Relaxed structures from a DFT study of the Al vacancy on Al/Cu-terminated C2/m CuAl(100)

They can include metastable forms and reference structures, such as a clean host or a free molecule. Learned potentials proposed many of the starting structures, and made any amorphous part.

A slab (Al35Cu40), relaxed in r2SCAN with the first 28 atoms held:
75
Lattice="8.1312 -6.8543 0 8.1312 6.8543 0 0 0 24" pbc="T T F"
Cu 6.098 -3.544 6.5
Cu 10.164 -3.544 6.5
Cu 6.098 3.31 6.5
Cu 10.164 3.31 6.5
Cu 8.131 -6.729 6.655
Cu 4.066 0.126 6.655
Cu 8.131 0.126 6.655
Cu 12.197 0.125 6.655
Al 2.033 -1.328 7.503
Al 6.098 -1.328 7.503
Al 10.164 -1.328 7.503
Al 14.23 -1.328 7.503
Al 8.131 -4.233 7.829
Al 4.066 2.622 7.829
Al 8.131 2.622 7.829
Al 12.197 2.622 7.829
Cu 2.033 1.122 7.965
Cu 6.098 1.122 7.965
Cu 10.164 1.122 7.965
Cu 14.23 1.122 7.965
Al 8.131 -6.851 9.033
Cu 6.098 -3.424 9.033
Cu 10.164 -3.424 9.033
Al 4.066 0.003 9.033
Al 8.131 0.003 9.033
Al 12.197 0.003 9.033
Cu 6.098 3.43 9.033
Cu 10.164 3.43 9.033
Cu 2.033 -1.093 10.078
Cu 6.108 -1.109 10.081
Cu 10.159 -1.106 10.082
Cu 14.229 -1.094 10.075
Al 8.126 -2.626 10.241
Al 8.133 4.269 10.249
Al 4.068 -2.592 10.25
Al 12.199 -2.594 10.262
Al 6.085 1.349 10.536
Al 10.175 1.342 10.55
Al 1.981 1.368 10.552
Al 14.289 1.366 10.558
Cu 4.053 -0.131 11.401
Cu 8.15 -0.126 11.395
Cu 12.189 -0.149 11.407
Cu 8.138 6.767 11.413
Cu 6.096 -3.278 11.626
Cu 10.155 -3.256 11.587
Cu 6.106 3.574 11.62
Cu 10.167 3.585 11.617
Al 8.131 2.144 12.289
Al 4.047 2.176 12.301
Al 12.21 2.162 12.287
Al 8.155 -4.667 12.648
Al 2.033 -0.831 12.707
Al 6.086 -0.805 12.708
Al 14.243 -0.847 12.682
Al 10.179 -0.909 12.797
Cu 8.108 -2.233 12.858
Cu 4.079 -2.296 13
Cu 12.222 -2.301 13.006
Cu 8.139 4.515 12.98
Cu 0.016 -0.005 13.886
Cu 4.03 0.113 13.873
Cu 8.129 0.086 13.884
Cu 12.245 0.103 13.873
Cu 10.096 -3.269 13.98
Al 6.193 -3.094 14.159
Al 10.195 3.724 14.184
Al 6.091 3.754 14.215
Al 14.355 1.167 14.614
Al 1.912 1.261 14.617
Al 6.073 1.121 14.698
Al 10.201 1.096 14.702
Cu 4.023 2.485 14.709
Cu 8.145 2.45 14.702
Cu 12.282 2.472 14.706

A slab (Al35Cu40), relaxed in r2SCAN with the first 28 atoms held:
75
Lattice="8.1312 -6.8543 0 8.1312 6.8543 0 0 0 24" pbc="T T F"
Cu 6.098 -3.544 6.5
Cu 10.164 -3.544 6.5
Cu 6.098 3.31 6.5
Cu 10.164 3.31 6.5
Cu 8.131 -6.729 6.655
Cu 4.066 0.126 6.655
Cu 8.131 0.126 6.655
Cu 12.197 0.125 6.655
Al 2.033 -1.328 7.503
Al 6.098 -1.328 7.503
Al 10.164 -1.328 7.503
Al 14.23 -1.328 7.503
Al 8.131 -4.233 7.829
Al 4.066 2.622 7.829
Al 8.131 2.622 7.829
Al 12.197 2.622 7.829
Cu 2.033 1.122 7.965
Cu 6.098 1.122 7.965
Cu 10.164 1.122 7.965
Cu 14.23 1.122 7.965
Al 8.131 -6.851 9.033
Cu 6.098 -3.424 9.033
Cu 10.164 -3.424 9.033
Al 4.066 0.003 9.033
Al 8.131 0.003 9.033
Al 12.197 0.003 9.033
Cu 6.098 3.43 9.033
Cu 10.164 3.43 9.033
Cu 2.034 -1.095 10.082
Cu 6.111 -1.111 10.079
Cu 10.159 -1.107 10.075
Cu 14.221 -1.1 10.068
Al 4.075 -2.593 10.265
Al 8.133 -2.628 10.261
Al 12.19 -2.603 10.269
Al 8.128 4.27 10.261
Al 6.067 1.348 10.543
Al 10.175 1.353 10.542
Al 1.975 1.37 10.56
Al 14.304 1.365 10.566
Cu 4.061 -0.142 11.394
Cu 8.139 -0.131 11.398
Cu 12.202 -0.136 11.396
Cu 8.132 6.74 11.397
Cu 10.153 -3.263 11.642
Cu 6.082 3.565 11.632
Cu 10.166 3.592 11.623
Cu 6.124 -3.285 11.652
Al 4.013 2.145 12.334
Al 8.126 2.148 12.287
Al 12.214 2.17 12.29
Al 8.153 -4.719 12.667
Al 14.233 -0.855 12.674
Al 2.032 -0.799 12.725
Al 6.094 -0.804 12.707
Al 10.181 -0.826 12.723
Cu 8.138 -2.244 12.925
Cu 4.079 -2.286 12.991
Cu 12.188 -2.299 13.016
Cu 8.138 4.516 12.978
Cu 4.078 0.098 13.882
Cu 8.14 0.099 13.891
Cu 12.232 0.119 13.861
Cu 8.101 6.821 13.881
Al 10.072 -3.161 14.198
Al 6.182 -3.081 14.177
Cu 1.966 1.287 14.184
Al 6.093 3.756 14.208
Al 10.193 3.771 14.2
Al 14.329 1.178 14.606
Al 6.084 1.127 14.729
Al 10.204 1.136 14.694
Cu 4.027 2.499 14.733
Cu 8.147 2.471 14.7
Cu 12.274 2.499 14.709

A slab (Al35Cu40), relaxed in r2SCAN with the first 28 atoms held:
75
Lattice="8.1312 -6.8543 0 8.1312 6.8543 0 0 0 24" pbc="T T F"
Cu 6.098 -3.544 6.5
Cu 10.164 -3.544 6.5
Cu 6.098 3.31 6.5
Cu 10.164 3.31 6.5
Cu 8.131 -6.729 6.655
Cu 4.066 0.126 6.655
Cu 8.131 0.126 6.655
Cu 12.197 0.125 6.655
Al 2.033 -1.328 7.503
Al 6.098 -1.328 7.503
Al 10.164 -1.328 7.503
Al 14.23 -1.328 7.503
Al 8.131 -4.233 7.829
Al 4.066 2.622 7.829
Al 8.131 2.622 7.829
Al 12.197 2.622 7.829
Cu 2.033 1.122 7.965
Cu 6.098 1.122 7.965
Cu 10.164 1.122 7.965
Cu 14.23 1.122 7.965
Al 8.131 -6.851 9.033
Cu 6.098 -3.424 9.033
Cu 10.164 -3.424 9.033
Al 4.066 0.003 9.033
Al 8.131 0.003 9.033
Al 12.197 0.003 9.033
Cu 6.098 3.43 9.033
Cu 10.164 3.43 9.033
Cu 2.034 -1.094 10.06
Cu 6.112 -1.116 10.076
Cu 10.155 -1.115 10.085
Cu 14.218 -1.101 10.075
Al 4.066 -2.59 10.265
Al 8.135 -2.633 10.267
Al 12.184 -2.599 10.271
Al 8.135 4.275 10.264
Al 6.103 1.348 10.527
Al 10.171 1.342 10.541
Al 1.987 1.367 10.588
Al 14.281 1.368 10.552
Cu 4.056 -0.137 11.389
Cu 8.128 -0.123 11.4
Cu 12.205 -0.138 11.4
Cu 8.129 6.746 11.394
Cu 6.092 -3.263 11.64
Cu 6.113 3.594 11.622
Cu 10.162 3.569 11.617
Cu 10.151 -3.279 11.688
Al 4.163 2.184 12.268
Al 8.137 2.155 12.303
Al 12.204 2.163 12.3
Al 7.987 -4.658 12.593
Al 2.027 -0.918 12.666
Al 6.069 -0.788 12.714
Al 10.167 -0.814 12.726
Al 14.243 -0.839 12.708
Cu 8.112 -2.21 12.932
Cu 4.078 -2.299 13.01
Cu 12.173 -2.28 13.028
Cu 8.117 4.525 13.029
Cu 2.048 1.45 13.375
Cu 8.163 -6.799 13.845
Cu 4.032 0.107 13.86
Cu 8.111 0.11 13.899
Cu 12.222 0.122 13.869
Al 6.172 -3.072 14.19
Al 6.054 3.744 14.213
Al 10.176 3.746 14.211
Al 9.995 -3.13 14.257
Al 14.316 1.18 14.599
Al 6.033 1.128 14.737
Al 10.185 1.127 14.701
Cu 3.948 2.501 14.667
Cu 8.111 2.464 14.716
Cu 12.261 2.494 14.721

A slab (Al35Cu40), relaxed in r2SCAN with the first 28 atoms held:
75
Lattice="8.1312 -6.8543 0 8.1312 6.8543 0 0 0 24" pbc="T T F"
Cu 6.098 -3.544 6.5
Cu 10.164 -3.544 6.5
Cu 6.098 3.31 6.5
Cu 10.164 3.31 6.5
Cu 8.131 -6.729 6.655
Cu 4.066 0.126 6.655
Cu 8.131 0.126 6.655
Cu 12.197 0.125 6.655
Al 2.033 -1.328 7.503
Al 6.098 -1.328 7.503
Al 10.164 -1.328 7.503
Al 14.23 -1.328 7.503
Al 8.131 -4.233 7.829
Al 4.066 2.622 7.829
Al 8.131 2.622 7.829
Al 12.197 2.622 7.829
Cu 2.033 1.122 7.965
Cu 6.098 1.122 7.965
Cu 10.164 1.122 7.965
Cu 14.23 1.122 7.965
Al 8.131 -6.851 9.033
Cu 6.098 -3.424 9.033
Cu 10.164 -3.424 9.033
Al 4.066 0.003 9.033
Al 8.131 0.003 9.033
Al 12.197 0.003 9.033
Cu 6.098 3.43 9.033
Cu 10.164 3.43 9.033
Cu 2.037 -1.093 10.072
Cu 6.112 -1.108 10.07
Cu 10.15 -1.108 10.07
Cu 14.225 -1.093 10.072
Al 4.073 -2.595 10.264
Al 8.131 -2.632 10.263
Al 12.189 -2.595 10.265
Al 8.131 4.27 10.256
Al 6.078 1.351 10.549
Al 10.184 1.351 10.549
Al 1.965 1.367 10.568
Al 14.297 1.367 10.568
Cu 4.082 -0.139 11.388
Cu 8.131 -0.123 11.396
Cu 12.181 -0.139 11.388
Cu 8.131 6.74 11.441
Cu 6.112 -3.266 11.635
Cu 10.15 -3.266 11.636
Cu 6.092 3.581 11.634
Cu 10.17 3.581 11.634
Al 4.018 2.153 12.324
Al 8.131 2.157 12.292
Al 12.245 2.153 12.324
Al 8.13 -4.706 12.642
Al 2.062 -0.821 12.673
Al 6.097 -0.833 12.722
Al 10.165 -0.833 12.721
Al 14.201 -0.82 12.675
Cu 8.131 -2.241 12.918
Cu 4.083 -2.294 13.002
Cu 12.179 -2.293 13.002
Cu 8.131 4.556 12.986
Cu 4.085 0.098 13.868
Cu 8.131 0.101 13.888
Cu 12.177 0.097 13.868
Cu 1.966 1.273 14.099
Cu 14.297 1.271 14.107
Al 6.203 -3.163 14.19
Al 10.059 -3.162 14.191
Al 6.073 3.765 14.201
Al 10.19 3.765 14.201
Al 8.132 6.726 14.24
Al 6.077 1.134 14.719
Al 10.185 1.134 14.719
Cu 4.01 2.498 14.72
Cu 8.131 2.476 14.702
Cu 12.252 2.498 14.721

A slab (Al35Cu40), relaxed in r2SCAN with the first 28 atoms held:
75
Lattice="8.1312 -6.8543 0 8.1312 6.8543 0 0 0 24" pbc="T T F"
Cu 6.098 -3.544 6.5
Cu 10.164 -3.544 6.5
Cu 6.098 3.31 6.5
Cu 10.164 3.31 6.5
Cu 8.131 -6.729 6.655
Cu 4.066 0.126 6.655
Cu 8.131 0.126 6.655
Cu 12.197 0.125 6.655
Al 2.033 -1.328 7.503
Al 6.098 -1.328 7.503
Al 10.164 -1.328 7.503
Al 14.23 -1.328 7.503
Al 8.131 -4.233 7.829
Al 4.066 2.622 7.829
Al 8.131 2.622 7.829
Al 12.197 2.622 7.829
Cu 2.033 1.122 7.965
Cu 6.098 1.122 7.965
Cu 10.164 1.122 7.965
Cu 14.23 1.122 7.965
Al 8.131 -6.851 9.033
Cu 6.098 -3.424 9.033
Cu 10.164 -3.424 9.033
Al 4.066 0.003 9.033
Al 8.131 0.003 9.033
Al 12.197 0.003 9.033
Cu 6.098 3.43 9.033
Cu 10.164 3.43 9.033
Cu 2.033 -1.107 10.072
Cu 6.099 -1.106 10.082
Cu 10.164 -1.109 10.084
Cu 14.229 -1.106 10.082
Al 4.068 -2.595 10.268
Al 8.126 -2.6 10.261
Al 12.202 -2.6 10.262
Al 8.128 4.26 10.268
Al 2.033 1.355 10.536
Al 6.085 1.355 10.546
Al 10.164 1.351 10.543
Al 14.242 1.355 10.546
Cu 8.148 -0.155 11.409
Cu 12.18 -0.155 11.409
Cu 4.061 -0.134 11.402
Cu 8.136 6.72 11.402
Cu 6.109 -3.278 11.648
Cu 10.164 -3.265 11.605
Cu 6.088 3.576 11.648
Cu 10.164 3.59 11.62
Al 8.147 -4.71 12.333
Al 4.05 2.144 12.333
Al 8.135 2.166 12.302
Al 12.193 2.166 12.302
Al 2.033 -0.804 12.689
Al 6.1 -0.834 12.709
Al 14.228 -0.834 12.709
Al 10.164 -0.896 12.763
Cu 4.058 -2.28 13.008
Cu 8.135 -2.33 13.042
Cu 12.193 -2.33 13.042
Cu 8.139 4.574 13.008
Cu 8.151 -6.734 13.872
Cu 4.046 0.121 13.873
Cu 8.122 0.096 13.867
Cu 12.207 0.096 13.867
Al 10.164 -3.47 14.103
Al 6.074 -3.096 14.221
Al 6.123 3.758 14.221
Al 10.164 3.769 14.198
Cu 8.067 -4.394 14.743
Al 10.164 1.101 14.684
Cu 4.131 2.461 14.744
Cu 8.136 2.459 14.719
Cu 12.193 2.459 14.719
Al 6.099 1.071 14.753
Al 14.229 1.071 14.753

A slab (Al35Cu40), relaxed in r2SCAN with the first 28 atoms held:
75
Lattice="8.1312 -6.8543 0 8.1312 6.8543 0 0 0 24" pbc="T T F"
Cu 6.098 -3.544 6.5
Cu 10.164 -3.544 6.5
Cu 6.098 3.31 6.5
Cu 10.164 3.31 6.5
Cu 8.131 -6.729 6.655
Cu 4.066 0.126 6.655
Cu 8.131 0.126 6.655
Cu 12.197 0.125 6.655
Al 2.033 -1.328 7.503
Al 6.098 -1.328 7.503
Al 10.164 -1.328 7.503
Al 14.23 -1.328 7.503
Al 8.131 -4.233 7.829
Al 4.066 2.622 7.829
Al 8.131 2.622 7.829
Al 12.197 2.622 7.829
Cu 2.033 1.122 7.965
Cu 6.098 1.122 7.965
Cu 10.164 1.122 7.965
Cu 14.23 1.122 7.965
Al 8.131 -6.851 9.033
Cu 6.098 -3.424 9.033
Cu 10.164 -3.424 9.033
Al 4.066 0.003 9.033
Al 8.131 0.003 9.033
Al 12.197 0.003 9.033
Cu 6.098 3.43 9.033
Cu 10.164 3.43 9.033
Cu 2.033 -1.086 10.074
Cu 6.112 -1.113 10.08
Cu 10.164 -1.128 10.107
Cu 14.216 -1.113 10.08
Al 4.057 -2.589 10.237
Al 8.139 4.265 10.237
Al 8.144 -2.609 10.279
Al 12.184 -2.609 10.279
Al 6.135 1.353 10.517
Al 14.192 1.353 10.517
Al 10.164 1.337 10.551
Al 2.033 1.368 10.561
Cu 4.076 -0.141 11.384
Cu 8.152 -0.149 11.414
Cu 12.177 -0.149 11.414
Cu 8.121 6.714 11.385
Cu 6.048 -3.255 11.619
Cu 6.149 3.599 11.619
Cu 10.164 3.597 11.612
Cu 10.164 -3.329 11.788
Al 8.011 -4.67 12.241
Al 4.186 2.184 12.241
Al 8.15 2.165 12.309
Al 12.178 2.165 12.31
Al 2.033 -0.832 12.682
Al 6.084 -0.795 12.709
Al 14.245 -0.795 12.709
Al 10.164 -0.954 12.817
Cu 4.055 -2.269 13.012
Cu 8.089 -2.299 12.977
Cu 12.239 -2.299 12.977
Cu 8.142 4.585 13.012
Cu 8.178 -6.666 13.838
Cu 4.019 0.189 13.838
Al 10.164 -5.126 13.887
Cu 8.123 0.086 13.879
Cu 12.206 0.086 13.879
Al 6.058 -3.029 14.234
Al 10.164 3.732 14.178
Al 6.14 3.825 14.235
Cu 8.047 -4.29 14.647
Cu 4.15 2.565 14.646
Al 6.096 1.127 14.703
Al 10.164 1.074 14.702
Al 14.232 1.127 14.703
Cu 8.142 2.46 14.719
Cu 12.187 2.46 14.719

A slab (Al35Cu40), relaxed in r2SCAN with the first 28 atoms held:
75
Lattice="8.1312 -6.8543 0 8.1312 6.8543 0 0 0 24" pbc="T T F"
Cu 6.098 -3.544 6.5
Cu 10.164 -3.544 6.5
Cu 6.098 3.31 6.5
Cu 10.164 3.31 6.5
Cu 8.131 -6.729 6.655
Cu 4.066 0.126 6.655
Cu 8.131 0.126 6.655
Cu 12.197 0.125 6.655
Al 2.033 -1.328 7.503
Al 6.098 -1.328 7.503
Al 10.164 -1.328 7.503
Al 14.23 -1.328 7.503
Al 8.131 -4.233 7.829
Al 4.066 2.622 7.829
Al 8.131 2.622 7.829
Al 12.197 2.622 7.829
Cu 2.033 1.122 7.965
Cu 6.098 1.122 7.965
Cu 10.164 1.122 7.965
Cu 14.23 1.122 7.965
Al 8.131 -6.851 9.033
Cu 6.098 -3.424 9.033
Cu 10.164 -3.424 9.033
Al 4.066 0.003 9.033
Al 8.131 0.003 9.033
Al 12.197 0.003 9.033
Cu 6.098 3.43 9.033
Cu 10.164 3.43 9.033
Cu 2.035 -1.1 10.075
Cu 6.113 -1.117 10.071
Cu 10.161 -1.112 10.079
Cu 14.221 -1.1 10.062
Al 4.074 -2.594 10.264
Al 8.135 -2.623 10.277
Al 12.187 -2.601 10.264
Al 8.129 4.274 10.254
Al 6.085 1.35 10.527
Al 10.166 1.356 10.526
Al 2.008 1.351 10.592
Al 14.251 1.354 10.566
Cu 4.053 -0.146 11.381
Cu 8.132 -0.119 11.395
Cu 12.206 -0.131 11.39
Cu 8.129 6.702 11.419
Cu 6.092 3.585 11.617
Cu 10.166 3.594 11.612
Cu 6.102 -3.274 11.689
Cu 10.158 -3.274 11.694
Al 4.106 2.161 12.308
Al 8.131 2.17 12.287
Al 12.171 2.181 12.29
Al 8.084 -4.723 12.37
Al 1.975 -0.785 12.74
Al 10.186 -0.778 12.687
Al 14.274 -0.831 12.688
Al 6.076 -0.75 12.681
Cu 4.049 -2.255 12.986
Cu 12.201 -2.271 12.99
Cu 8.126 -2.216 12.96
Cu 8.131 4.557 12.958
Cu 1.987 1.54 13.693
Cu 4.021 0.133 13.861
Cu 8.139 0.141 13.876
Cu 12.273 0.136 13.864
Al 6.099 3.763 14.189
Al 10.149 3.789 14.189
Al 6.076 -2.902 14.289
Al 10.201 -2.934 14.319
Al 14.345 1.298 14.359
Cu 8.143 -4.112 14.697
Al 6.066 1.122 14.724
Al 10.205 1.146 14.677
Cu 4.044 2.509 14.712
Cu 8.127 2.492 14.702
Cu 12.219 2.54 14.69

A slab (Al35Cu40), relaxed in r2SCAN with the first 28 atoms held:
75
Lattice="8.1312 -6.8543 0 8.1312 6.8543 0 0 0 24" pbc="T T F"
Cu 6.098 -3.544 6.5
Cu 10.164 -3.544 6.5
Cu 6.098 3.31 6.5
Cu 10.164 3.31 6.5
Cu 8.131 -6.729 6.655
Cu 4.066 0.126 6.655
Cu 8.131 0.126 6.655
Cu 12.197 0.125 6.655
Al 2.033 -1.328 7.503
Al 6.098 -1.328 7.503
Al 10.164 -1.328 7.503
Al 14.23 -1.328 7.503
Al 8.131 -4.233 7.829
Al 4.066 2.622 7.829
Al 8.131 2.622 7.829
Al 12.197 2.622 7.829
Cu 2.033 1.122 7.965
Cu 6.098 1.122 7.965
Cu 10.164 1.122 7.965
Cu 14.23 1.122 7.965
Al 8.131 -6.851 9.033
Cu 6.098 -3.424 9.033
Cu 10.164 -3.424 9.033
Al 4.066 0.003 9.033
Al 8.131 0.003 9.033
Al 12.197 0.003 9.033
Cu 6.098 3.43 9.033
Cu 10.164 3.43 9.033
Cu 2.027 -1.104 10.089
Cu 6.106 -1.112 10.074
Cu 10.164 -1.106 10.081
Cu 14.227 -1.103 10.053
Al 4.063 -2.597 10.258
Al 8.137 -2.601 10.258
Al 12.198 -2.599 10.269
Al 8.127 4.263 10.276
Al 2.026 1.352 10.538
Al 10.173 1.357 10.549
Al 6.078 1.345 10.556
Al 14.244 1.355 10.55
Cu 4.09 -0.163 11.394
Cu 8.126 -0.153 11.403
Cu 12.177 -0.126 11.399
Cu 8.12 6.737 11.445
Cu 6.104 -3.265 11.609
Cu 10.164 -3.267 11.632
Cu 6.087 3.563 11.644
Cu 10.171 3.583 11.648
Al 8.161 -4.688 12.33
Al 8.125 2.159 12.3
Al 12.217 2.155 12.331
Al 4.014 2.13 12.351
Al 14.181 -0.869 12.611
Al 6.106 -0.881 12.742
Al 10.162 -0.863 12.729
Al 2.058 -0.798 12.718
Cu 4.068 -2.316 13.022
Cu 8.12 -2.323 13.032
Cu 12.188 -2.304 13.028
Cu 8.128 4.581 13.012
Cu 4.102 0.078 13.869
Cu 8.15 0.097 13.865
Cu 12.233 0.122 13.863
Al 6.089 -3.392 14.122
Al 10.159 -3.183 14.213
Al 16.125 0.014 14.167
Al 6.093 3.765 14.218
Al 10.155 3.77 14.216
Cu 2.006 1.2 14.285
Al 6.111 1.092 14.719
Al 10.177 1.078 14.737
Cu 4.082 2.453 14.748
Cu 8.138 2.46 14.713
Cu 12.146 2.467 14.742
Cu 8.12 -4.429 14.76
